Relaxed crystal structures

Fe2CrSe4 (P-1), relaxed in r2SCAN:
{"group": "P-1", "cell": {"a": 3.723, "b": 6.323, "c": 6.626, "alpha": 65.07, "beta": 77.07, "gamma": 86.35}, "sites": [["Fe", "2i", 0.3546, 0.3285, 0.4553], ["Cr", "1a", 0, 0, 0], ["Se", "2i", 0.0893, 0.4414, 0.7765], ["Se", "2i", 0.3957, 0.0355, 0.2577]]}
